Relaxed crystal structures

RbNiBr3 (P63/mmc), relaxed in PBE:
{"group": "P6_3/mmc", "cell": {"a": 7.472, "c": 6.278}, "sites": [["Rb", "2c", "1/3", "2/3", 0.25], ["Ni", "2a", 0, 0, 0], ["Br", "6h", 0.8434, 0.6868, 0.25]]}

RbFeBr3 (Amm2), relaxed in PBE:
{"group": "Amm2", "cell": {"a": 6.117, "b": 7.728, "c": 13.127}, "sites": [["Rb", "2a", 0, 0, 0], ["Rb", "2b", 0.5, 0, 0.3299], ["Fe", "4c", 0.2222, 0, 0.6655], ["Br", "2a", 0, 0, 0.5004], ["Br", "2b", 0.5, 0, 0.8221], ["Br", "4d", 0, 0.2496, 0.7478], ["Br", "4e", 0.5, 0.2337, 0.5863]]}

RbVBr3 (P63/mmc), relaxed in PBE:
{"group": "P6_3/mmc", "cell": {"a": 7.614, "c": 6.245}, "sites": [["Rb", "2c", "1/3", "2/3", 0.25], ["V", "2a", 0, 0, 0], ["Br", "6h", 0.8396, 0.6792, 0.25]]}

RbCrBr3 (P63/mmc), relaxed in PBE:
{"group": "P6_3/mmc", "cell": {"a": 7.57, "c": 6.388}, "sites": [["Rb", "2c", "1/3", "2/3", 0.25], ["Cr", "2a", 0, 0, 0], ["Br", "6h", 0.8384, 0.6768, 0.25]]}

RbCrTe3 (P63/mmc), relaxed in PBE:
{"group": "P6_3/mmc", "cell": {"a": 8.107, "c": 5.961}, "sites": [["Rb", "2c", "1/3", "2/3", 0.25], ["Cr", "2a", 0, 0, 0], ["Te", "6h", 0.8421, 0.6842, 0.25]]}

NaCrTe3 (Cmcm), relaxed in PBE:
{"group": "Cmcm", "cell": {"a": 6.263, "b": 15.428, "c": 6.501}, "sites": [["Na", "4c", 0, 0.2925, 0.25], ["Cr", "4a", 0, 0, 0], ["Te", "4c", 0, 0.8589, 0.25], ["Te", "8g", 0.2431, 0.5945, 0.25]]}

RbCrI3 (P63/mmc), relaxed in PBE:
{"group": "P6_3/mmc", "cell": {"a": 8.135, "c": 6.879}, "sites": [["Rb", "2c", "1/3", "2/3", 0.25], ["Cr", "2a", 0, 0, 0], ["I", "6h", 0.8371, 0.6742, 0.25]]}

LaMnGe3 (P63/mmc), relaxed in PBE:
{"group": "P6_3/mmc", "cell": {"a": 6.231, "c": 5.752}, "sites": [["La", "2c", "1/3", "2/3", 0.25], ["Mn", "2a", 0, 0, 0], ["Ge", "6h", 0.8092, 0.6184, 0.25]]}

BaCrSb3 (Cmcm), relaxed in PBE:
{"group": "Cmcm", "cell": {"a": 8.391, "b": 14.237, "c": 5.133}, "sites": [["Ba", "4c", 0, 0.3474, 0.25], ["Cr", "4a", 0, 0, 0], ["Sb", "4c", 0, 0.8342, 0.25], ["Sb", "8g", 0.2265, 0.1006, 0.25]]}

SrMnGe3 (P63/mmc), relaxed in PBE:
{"group": "P6_3/mmc", "cell": {"a": 6.231, "c": 5.836}, "sites": [["Sr", "2c", "1/3", "2/3", 0.25], ["Mn", "2a", 0, 0, 0], ["Ge", "6h", 0.8088, 0.6176, 0.25]]}
